Relaxed structures: Pm-3m HoRh(111) on P63/mmc Zn(0001)

4 cells of HoRh(111) on 13 of Zn(0001), with [01-1] along [7-5-20]; the film is strained by −0.7% and −0.7% in the plane and +0.9% along its normal. The learned potential PET-MAD placed the film on the substrate, for up to three pairs of terminations. DFT then relaxed up to 6 Å on each side of the interface, with the rest of the substrate held and the rest of the film rigid, and the same atoms of each slab alone.

The interface (24 Ho, 24 Rh and 65 Zn atoms), relaxed in r2SCAN+rVV10:
113
Lattice="-2.6277 9.1028 0 -6.5694 -6.8271 0 0 0 35.84" pbc="T T F"
Zn -6.577 -3.793 6.915
Zn -3.949 -3.793 6.915
Zn -7.891 -1.517 6.915
Zn -5.263 -1.517 6.915
Zn -2.636 -1.517 6.915
Zn -6.577 0.759 6.915
Zn -3.95 0.759 6.915
Zn -1.322 0.759 6.915
Zn -7.891 3.034 6.915
Zn -5.263 3.034 6.915
Zn -2.636 3.034 6.915
Zn -3.949 5.31 6.915
Zn -2.636 7.586 6.915
Zn -6.574 -5.311 9.293
Zn -5.26 -3.035 9.293
Zn -6.574 -0.759 9.293
Zn -3.947 -0.759 9.293
Zn -1.319 -0.759 9.293
Zn -7.888 1.516 9.293
Zn -5.26 1.516 9.293
Zn -2.633 1.516 9.293
Zn -6.574 3.792 9.293
Zn -3.947 3.792 9.293
Zn -1.319 3.792 9.293
Zn -5.26 6.068 9.293
Zn -2.633 6.068 9.293
Zn -6.569 -3.793 11.589
Zn -3.942 -3.793 11.589
Zn -7.883 -1.517 11.589
Zn -5.255 -1.517 11.589
Zn -2.628 -1.517 11.589
Zn -6.569 0.759 11.589
Zn -3.942 0.759 11.589
Zn -1.314 0.759 11.589
Zn -7.883 3.034 11.589
Zn -5.255 3.034 11.589
Zn -2.628 3.034 11.589
Zn -3.942 5.31 11.589
Zn -2.628 7.586 11.589
Zn -6.604 -5.364 13.818
Zn -1.377 -0.762 13.834
Zn -6.565 -0.745 13.777
Zn -3.98 -0.698 13.786
Zn -7.96 1.447 13.768
Zn -5.297 1.6 13.828
Zn -2.656 1.592 13.824
Zn -6.519 3.767 13.794
Zn -1.259 3.762 13.758
Zn -5.202 -2.955 13.882
Zn -5.192 6.007 13.9
Zn -2.69 5.833 13.952
Zn -4.372 3.961 15.6
Zn -6.287 -4.071 16.009
Zn -3.82 -3.963 15.981
Zn -7.245 -1.744 15.98
Zn -6.66 0.587 15.954
Zn -3.998 1.257 15.976
Zn -7.951 2.801 15.955
Zn -2.178 2.971 16.017
Zn -3.004 7.473 15.98
Zn -2.946 -1.211 16.05
Zn -1.316 0.842 17.388
Zn -4.776 -2.331 17.515
Zn -2.738 5.379 17.471
Zn -5.861 2.246 17.553
Rh -7.316 -3.163 18.141
Rh -3.982 0.057 18.139
Rh -8.423 1.401 18.071
Rh -5.171 4.725 18.135
Ho -5.267 -5.059 18.82
Ho -1.952 -1.751 18.862
Ho -6.627 -0.528 18.874
Ho -3.282 2.758 18.868
Rh -4.607 -2.48 20.046
Rh -1.302 0.929 19.986
Rh -2.634 5.476 20.026
Rh -5.924 2.064 20.06
Ho -3.943 0.146 20.947
Ho -8.557 1.343 20.935
Ho -5.257 4.702 20.935
Ho -7.24 -3.231 20.953
Rh -5.262 -5.131 21.894
Rh -1.976 -1.739 21.897
Rh -6.589 -0.577 21.909
Rh -3.295 2.81 21.901
Ho -4.608 -2.491 22.91
Ho -1.325 0.93 22.898
Ho -5.922 2.065 22.912
Ho -2.641 5.486 22.903
Rh -7.241 -3.247 23.866
Rh -3.956 0.166 23.866
Rh -8.555 1.304 23.866
Rh -5.27 4.718 23.866
Ho -5.267 -5.142 24.835
Ho -1.983 -1.729 24.835
Ho -6.581 -0.591 24.835
Ho -3.296 2.823 24.835
Rh -4.611 -2.488 25.902
Rh -1.326 0.926 25.902
Rh -5.924 2.063 25.902
Rh -2.64 5.477 25.902
Ho -7.237 -3.248 26.833
Ho -3.952 0.165 26.833
Ho -8.551 1.303 26.833
Ho -5.266 4.717 26.833
Rh -5.269 -5.146 27.743
Rh -1.984 -1.733 27.743
Rh -6.583 -0.595 27.743
Rh -3.298 2.819 27.743
Ho -4.608 -2.489 28.821
Ho -1.323 0.925 28.821
Ho -5.922 2.063 28.821
Ho -2.637 5.476 28.821

The strained slab of Pm-3m HoRh(111) alone (24 Ho and 24 Rh atoms), relaxed in r2SCAN+rVV10:
48
Lattice="-2.6277 9.1028 0 -6.5694 -6.8271 0 0 0 24" pbc="T T F"
Rh -7.22 -3.253 6.882
Rh -3.935 0.155 6.882
Rh -8.537 1.296 6.882
Rh -5.251 4.704 6.882
Ho -5.251 -5.148 7.301
Ho -1.966 -1.737 7.301
Ho -6.564 -0.595 7.301
Ho -3.279 2.816 7.301
Rh -4.592 -2.488 8.394
Rh -1.308 0.926 8.394
Rh -5.906 2.063 8.394
Rh -2.622 5.477 8.394
Ho -7.221 -3.25 9.411
Ho -3.936 0.163 9.411
Ho -8.536 1.301 9.411
Ho -5.251 4.714 9.411
Rh -5.251 -5.145 10.345
Rh -1.966 -1.732 10.345
Rh -6.564 -0.593 10.345
Rh -3.279 2.82 10.345
Ho -4.593 -2.49 11.313
Ho -1.309 0.924 11.313
Ho -5.907 2.062 11.313
Ho -2.623 5.475 11.313
Rh -7.224 -3.253 12.314
Rh -3.939 0.161 12.314
Rh -8.538 1.299 12.314
Rh -5.253 4.712 12.314
Ho -5.25 -5.148 13.283
Ho -1.966 -1.734 13.283
Ho -6.564 -0.596 13.283
Ho -3.28 2.817 13.283
Rh -4.594 -2.494 14.35
Rh -1.309 0.92 14.35
Rh -5.908 2.058 14.35
Rh -2.623 5.471 14.35
Ho -7.22 -3.254 15.281
Ho -3.935 0.16 15.281
Ho -8.534 1.298 15.281
Ho -5.249 4.711 15.281
Rh -5.252 -5.152 16.191
Rh -1.967 -1.738 16.191
Rh -6.566 -0.6 16.191
Rh -3.281 2.813 16.191
Ho -4.591 -2.494 17.269
Ho -1.306 0.919 17.269
Ho -5.905 2.057 17.269
Ho -2.62 5.471 17.269

The interface (24 Ho, 24 Rh and 65 Zn atoms), relaxed in r2SCAN+rVV10:
113
Lattice="-2.6277 9.1028 0 -6.5694 -6.8271 0 0 0 35.84" pbc="T T F"
Zn -6.577 -3.793 6.734
Zn -3.949 -3.793 6.734
Zn -7.891 -1.517 6.734
Zn -5.263 -1.517 6.734
Zn -2.636 -1.517 6.734
Zn -6.577 0.759 6.734
Zn -3.95 0.759 6.734
Zn -1.322 0.759 6.734
Zn -7.891 3.034 6.734
Zn -5.263 3.034 6.734
Zn -2.636 3.034 6.734
Zn -3.949 5.31 6.734
Zn -2.636 7.586 6.734
Zn -6.574 -5.311 9.112
Zn -5.26 -3.035 9.112
Zn -6.574 -0.759 9.112
Zn -3.947 -0.759 9.112
Zn -1.319 -0.759 9.112
Zn -7.888 1.516 9.112
Zn -5.26 1.516 9.112
Zn -2.633 1.516 9.112
Zn -6.574 3.792 9.112
Zn -3.947 3.792 9.112
Zn -1.319 3.792 9.112
Zn -5.26 6.068 9.112
Zn -2.633 6.068 9.112
Zn -6.569 -3.793 11.408
Zn -3.942 -3.793 11.408
Zn -7.883 -1.517 11.408
Zn -5.255 -1.517 11.408
Zn -2.628 -1.517 11.408
Zn -6.569 0.759 11.408
Zn -3.942 0.759 11.408
Zn -1.314 0.759 11.408
Zn -7.883 3.034 11.408
Zn -5.255 3.034 11.408
Zn -2.628 3.034 11.408
Zn -3.942 5.31 11.408
Zn -2.628 7.586 11.408
Zn -4.005 -0.796 13.58
Zn -7.851 1.493 13.572
Zn -1.348 3.846 13.6
Zn -5.306 -2.984 13.675
Zn -5.305 1.47 13.674
Zn -6.62 3.776 13.729
Zn -3.944 3.771 13.716
Zn -5.269 6.114 13.737
Zn -2.604 6.075 13.661
Zn -6.589 -5.356 13.829
Zn -1.374 -0.746 13.813
Zn -2.618 1.547 13.826
Zn -6.579 -0.747 14.58
Zn -6.752 -3.61 15.78
Zn -4.03 0.46 15.775
Zn -2.355 7.606 15.768
Zn -3.979 -3.696 15.899
Zn -5.319 2.949 15.893
Zn -3.81 5.27 15.896
Zn -1.294 0.753 16.366
Zn -2.374 -1.798 17.026
Zn -5.301 -1.704 17.034
Zn -7.978 -1.409 17.012
Zn -6.387 0.779 17.019
Zn -2.977 2.964 17.046
Zn -7.766 3.355 17.031
Ho -5.259 4.545 18.455
Ho -7.063 -3.726 18.602
Ho -3.749 0.274 18.596
Ho -2.3 7.954 18.593
Rh -6.562 -0.771 19.317
Rh -5.221 -5.389 19.695
Rh -2.037 -1.902 19.69
Rh -3.239 2.7 19.696
Ho -5.969 1.875 20.448
Ho -4.573 -2.603 20.455
Ho -2.579 5.242 20.453
Ho -1.305 0.743 20.729
Rh -7.188 -3.424 21.51
Rh -3.957 0.013 21.508
Rh -8.544 1.086 21.503
Rh -5.25 4.542 21.452
Ho -6.563 -0.768 22.433
Ho -5.199 -5.301 22.519
Ho -1.966 -1.964 22.517
Ho -3.324 2.668 22.521
Rh -4.601 -2.657 23.417
Rh -5.914 1.87 23.419
Rh -2.607 5.291 23.418
Rh -1.307 0.743 23.49
Ho -7.222 -3.437 24.441
Ho -3.937 -0.023 24.441
Ho -8.536 1.114 24.441
Ho -5.251 4.528 24.441
Rh -5.251 -5.334 25.431
Rh -1.966 -1.92 25.431
Rh -6.564 -0.782 25.431
Rh -3.28 2.631 25.431
Ho -4.591 -2.678 26.384
Ho -1.306 0.735 26.384
Ho -5.905 1.873 26.384
Ho -2.62 5.287 26.384
Rh -7.219 -3.438 27.415
Rh -3.935 -0.024 27.415
Rh -8.533 1.114 27.415
Rh -5.249 4.527 27.415
Ho -5.244 -5.335 28.566
Ho -1.959 -1.921 28.566
Ho -6.558 -0.784 28.566
Ho -3.273 2.63 28.566
Rh -4.58 -2.683 28.986
Rh -1.296 0.73 28.986
Rh -5.894 1.868 28.986
Rh -2.609 5.282 28.986

The strained slab of Pm-3m HoRh(111) alone (24 Ho and 24 Rh atoms), relaxed in r2SCAN+rVV10:
48
Lattice="-2.6277 9.1028 0 -6.5694 -6.8271 0 0 0 24" pbc="T T F"
Ho -7.216 -3.432 6.902
Ho -3.931 -0.018 6.902
Ho -8.53 1.12 6.902
Ho -5.245 4.534 6.902
Rh -5.246 -5.33 7.922
Rh -1.961 -1.917 7.922
Rh -6.56 -0.779 7.922
Rh -3.275 2.635 7.922
Ho -4.588 -2.675 8.812
Ho -1.304 0.739 8.812
Ho -5.902 1.877 8.812
Ho -2.618 5.29 8.812
Rh -7.215 -3.431 9.735
Rh -3.931 -0.018 9.735
Rh -8.529 1.12 9.735
Rh -5.245 4.534 9.735
Ho -5.244 -5.328 10.763
Ho -1.96 -1.914 10.763
Ho -6.558 -0.776 10.763
Ho -3.273 2.637 10.763
Rh -4.588 -2.676 11.717
Rh -1.303 0.737 11.717
Rh -5.902 1.875 11.717
Rh -2.617 5.289 11.717
Ho -7.216 -3.438 12.719
Ho -3.931 -0.025 12.719
Ho -8.53 1.113 12.719
Ho -5.245 4.527 12.719
Rh -5.245 -5.335 13.709
Rh -1.96 -1.921 13.709
Rh -6.559 -0.783 13.709
Rh -3.274 2.63 13.709
Ho -4.585 -2.679 14.661
Ho -1.301 0.734 14.661
Ho -5.899 1.872 14.661
Ho -2.614 5.286 14.661
Rh -7.214 -3.439 15.692
Rh -3.929 -0.025 15.692
Rh -8.528 1.113 15.692
Rh -5.243 4.526 15.692
Ho -5.238 -5.336 16.843
Ho -1.953 -1.922 16.843
Ho -6.552 -0.785 16.843
Ho -3.267 2.629 16.843
Rh -4.574 -2.684 17.264
Rh -1.29 0.729 17.264
Rh -5.888 1.867 17.264
Rh -2.604 5.281 17.264
